Relaxed structures from a DFT study of the reaction H* + H* → H2(g) (recombinative desorption) with one atom from each of two neighbouring top atoms that aren't dimerised (GeH-H and SnH-H) on H-covered Ge(001)-2×1

They can include metastable forms and reference structures, such as a clean host or a free molecule. Learned potentials proposed many of the starting structures, and made any amorphous part.

A slab (Ge111H50Sn), relaxed in r2SCAN+rVV10 with the first 64 atoms held:
162
Lattice="16.001 0 0 0 16.001 0 0 0 30" pbc="T T F"
H 2 0.829 6
H 6 0.829 6
H 10.001 0.829 6
H 14.001 0.829 6
H 2 3.171 6
H 6 3.171 6
H 10.001 3.171 6
H 14.001 3.171 6
H 2 4.829 6
H 6 4.829 6
H 10.001 4.829 6
H 14.001 4.829 6
H 2 7.171 6
H 6 7.171 6
H 10.001 7.171 6
H 14.001 7.171 6
H 2 8.83 6
H 6 8.83 6
H 10.001 8.83 6
H 14.001 8.83 6
H 2 11.172 6
H 6 11.172 6
H 10.001 11.172 6
H 14.001 11.172 6
H 2 12.83 6
H 6 12.83 6
H 10.001 12.83 6
H 14.001 12.83 6
H 2 15.172 6
H 6 15.172 6
H 10.001 15.172 6
H 14.001 15.172 6
Ge 2 2 7
Ge 6 2 7
Ge 10.001 2 7
Ge 14.001 2 7
Ge 2 6 7
Ge 6 6 7
Ge 10.001 6 7
Ge 14.001 6 7
Ge 2 10.001 7
Ge 6 10.001 7
Ge 10.001 10.001 7
Ge 14.001 10.001 7
Ge 2 14.001 7
Ge 6 14.001 7
Ge 10.001 14.001 7
Ge 14.001 14.001 7
Ge 0 2 8.414
Ge 4 2 8.414
Ge 8.001 2 8.414
Ge 12.001 2 8.414
Ge 0 6 8.414
Ge 4 6 8.414
Ge 8.001 6 8.414
Ge 12.001 6 8.414
Ge 0 10.001 8.414
Ge 4 10.001 8.414
Ge 8.001 10.001 8.414
Ge 12.001 10.001 8.414
Ge 0 14.001 8.414
Ge 4 14.001 8.414
Ge 8.001 14.001 8.414
Ge 12.001 14.001 8.414
Ge 4.03 0 9.821
Ge 7.964 0 9.819
Ge 12.033 0 9.821
Ge 15.968 0 9.822
Ge 4.025 3.996 9.813
Ge 7.982 4.005 9.831
Ge 12.019 4.005 9.832
Ge 15.977 3.995 9.812
Ge 4.031 8 9.821
Ge 7.968 8.001 9.827
Ge 12.039 8 9.825
Ge 15.968 8.001 9.825
Ge 4.025 12.005 9.813
Ge 7.983 11.997 9.831
Ge 12.019 11.996 9.832
Ge 15.977 12.006 9.812
Ge 1.999 0 11.148
Ge 9.996 0 11.139
Ge 2 3.999 11.146
Ge 2 8 11.148
Ge 2 12.002 11.146
Ge 9.999 4.039 11.2
Ge 10.007 8.001 11.152
Ge 10 11.962 11.2
Ge 5.997 0 11.319
Ge 14.001 0 11.321
Ge 5.992 3.984 11.294
Ge 14.012 3.982 11.294
Ge 5.997 8.001 11.322
Ge 14.002 8 11.332
Ge 5.992 12.017 11.293
Ge 14.012 12.018 11.294
Ge 1.998 2 12.51
Ge 9.995 1.999 12.509
Ge 2.001 5.998 12.509
Ge 2.001 10.002 12.509
Ge 1.998 14.001 12.51
Ge 9.995 14.002 12.509
Ge 10.005 6.062 12.59
Ge 10.004 9.939 12.59
Ge 5.989 5.968 12.746
Ge 5.989 10.034 12.746
Ge 5.995 2 12.777
Ge 14.001 1.999 12.78
Ge 14.017 5.961 12.753
Ge 14.017 10.039 12.753
Ge 5.995 14.002 12.777
Ge 14.001 14.001 12.78
Ge 0.117 2.001 14.072
Ge 3.88 2 14.069
Ge 8.113 1.998 14.067
Ge 11.877 1.98 14.064
Ge 11.938 5.932 14.086
Ge 0.118 5.996 14.066
Ge 3.889 5.994 14.058
Ge 8.066 5.992 14.08
Ge 0.118 10.004 14.065
Ge 3.889 10.007 14.058
Ge 8.065 10.01 14.079
Ge 11.938 10.069 14.087
Ge 0.117 14 14.071
Ge 3.88 14 14.069
Ge 8.113 14.005 14.067
Ge 11.877 14.02 14.064
Ge 0.752 0 15.331
Ge 3.247 0 15.33
Ge 8.746 0 15.334
Ge 11.24 0 15.335
Ge 0.755 4.001 15.331
Ge 3.25 4.002 15.328
Ge 8.742 3.994 15.335
Ge 11.241 3.957 15.334
Ge 0.764 8 15.317
Ge 3.259 8 15.309
Ge 0.755 11.999 15.331
Ge 3.25 11.999 15.329
Ge 8.741 12.007 15.335
Ge 11.24 12.043 15.335
Ge 7.872 8.001 15.445
Sn 12.176 8 15.653
H 6.454 8.001 16.038
H 13.79 7.999 16.254
H 8.854 8.002 16.619
H 0.217 -0.001 16.773
H 3.784 0.001 16.772
H 8.208 0 16.775
H 11.782 0 16.774
H 0.219 4.001 16.773
H 3.79 4.003 16.769
H 8.213 3.983 16.78
H 11.774 3.962 16.777
H 0.257 8 16.768
H 3.788 8.001 16.753
H 0.218 11.998 16.772
H 3.789 11.999 16.77
H 8.212 12.017 16.779
H 11.773 12.04 16.778
H 11.134 7.998 17.014

A slab (Ge111H48Sn), relaxed in r2SCAN+rVV10 with the first 64 atoms held:
160
Lattice="16.001 0 0 0 16.001 0 0 0 30" pbc="T T F"
H 2 0.829 6
H 6 0.829 6
H 10.001 0.829 6
H 14.001 0.829 6
H 2 3.171 6
H 6 3.171 6
H 10.001 3.171 6
H 14.001 3.171 6
H 2 4.829 6
H 6 4.829 6
H 10.001 4.829 6
H 14.001 4.829 6
H 2 7.171 6
H 6 7.171 6
H 10.001 7.171 6
H 14.001 7.171 6
H 2 8.83 6
H 6 8.83 6
H 10.001 8.83 6
H 14.001 8.83 6
H 2 11.172 6
H 6 11.172 6
H 10.001 11.172 6
H 14.001 11.172 6
H 2 12.83 6
H 6 12.83 6
H 10.001 12.83 6
H 14.001 12.83 6
H 2 15.172 6
H 6 15.172 6
H 10.001 15.172 6
H 14.001 15.172 6
Ge 2 2 7
Ge 6 2 7
Ge 10.001 2 7
Ge 14.001 2 7
Ge 2 6 7
Ge 6 6 7
Ge 10.001 6 7
Ge 14.001 6 7
Ge 2 10.001 7
Ge 6 10.001 7
Ge 10.001 10.001 7
Ge 14.001 10.001 7
Ge 2 14.001 7
Ge 6 14.001 7
Ge 10.001 14.001 7
Ge 14.001 14.001 7
Ge 0 2 8.414
Ge 4 2 8.414
Ge 8.001 2 8.414
Ge 12.001 2 8.414
Ge 0 6 8.414
Ge 4 6 8.414
Ge 8.001 6 8.414
Ge 12.001 6 8.414
Ge 0 10.001 8.414
Ge 4 10.001 8.414
Ge 8.001 10.001 8.414
Ge 12.001 10.001 8.414
Ge 0 14.001 8.414
Ge 4 14.001 8.414
Ge 8.001 14.001 8.414
Ge 12.001 14.001 8.414
Ge 4.03 0 9.821
Ge 7.965 0 9.819
Ge 12.032 0 9.821
Ge 15.97 0 9.821
Ge 4.03 3.999 9.82
Ge 7.971 4.001 9.823
Ge 12.028 4.001 9.825
Ge 15.972 3.999 9.819
Ge 4.033 8 9.823
Ge 7.975 8.001 9.829
Ge 12.032 8.001 9.825
Ge 15.968 8.001 9.825
Ge 4.03 12.002 9.82
Ge 7.971 12 9.824
Ge 12.028 12 9.825
Ge 15.972 12.003 9.819
Ge 1.999 0 11.148
Ge 9.996 0 11.14
Ge 2 4 11.148
Ge 2.001 8 11.148
Ge 2 12.002 11.148
Ge 9.998 4.01 11.16
Ge 10.007 8.001 11.163
Ge 9.998 11.991 11.16
Ge 5.998 0 11.318
Ge 14.003 0 11.317
Ge 5.998 3.997 11.314
Ge 14.004 3.994 11.311
Ge 6.002 8.001 11.323
Ge 13.998 8.001 11.327
Ge 5.998 12.004 11.314
Ge 14.005 12.007 11.312
Ge 1.999 2 12.511
Ge 9.995 1.997 12.506
Ge 2.003 6 12.51
Ge 10.006 6.008 12.538
Ge 2.002 10.001 12.509
Ge 10.006 9.993 12.539
Ge 1.999 14.001 12.512
Ge 9.996 14.004 12.505
Ge 5.997 2 12.779
Ge 14.001 1.997 12.779
Ge 5.998 5.993 12.776
Ge 14.011 5.986 12.774
Ge 5.997 10.008 12.776
Ge 14.012 10.015 12.775
Ge 5.997 14.002 12.778
Ge 14.001 14.004 12.779
Ge 0.116 2 14.07
Ge 3.881 1.999 14.069
Ge 8.115 1.998 14.067
Ge 11.879 1.978 14.06
Ge 11.911 5.933 14.077
Ge 0.122 5.997 14.069
Ge 3.883 5.999 14.07
Ge 8.104 5.998 14.079
Ge 0.122 10.004 14.069
Ge 3.883 10.003 14.069
Ge 8.104 10.003 14.08
Ge 11.911 10.067 14.078
Ge 0.117 14.002 14.071
Ge 3.881 14.001 14.07
Ge 8.115 14.004 14.066
Ge 11.879 14.023 14.06
Ge 0.752 0 15.332
Ge 3.248 0 15.332
Ge 8.747 0 15.331
Ge 11.241 0 15.329
Ge 0.753 3.999 15.332
Ge 3.248 3.999 15.331
Ge 8.751 3.993 15.333
Ge 11.247 3.954 15.328
Ge 0.752 8.001 15.328
Ge 3.249 8.001 15.328
Ge 0.754 12.002 15.332
Ge 3.249 12.001 15.332
Ge 8.75 12.009 15.332
Ge 11.245 12.047 15.328
Ge 8.607 8 15.39
Sn 11.272 8 15.542
H 0.217 0 16.774
H 3.785 0.001 16.773
H 8.21 -0.001 16.772
H 11.783 0.001 16.769
H 0.216 4 16.774
H 3.785 3.999 16.773
H 8.221 3.985 16.777
H 11.784 3.961 16.769
H 0.217 8 16.77
H 3.783 8.003 16.77
H 7.923 7.999 16.767
H 0.218 11.999 16.774
H 3.785 12.001 16.774
H 8.219 12.02 16.776
H 11.783 12.041 16.77
H 11.88 8 17.151
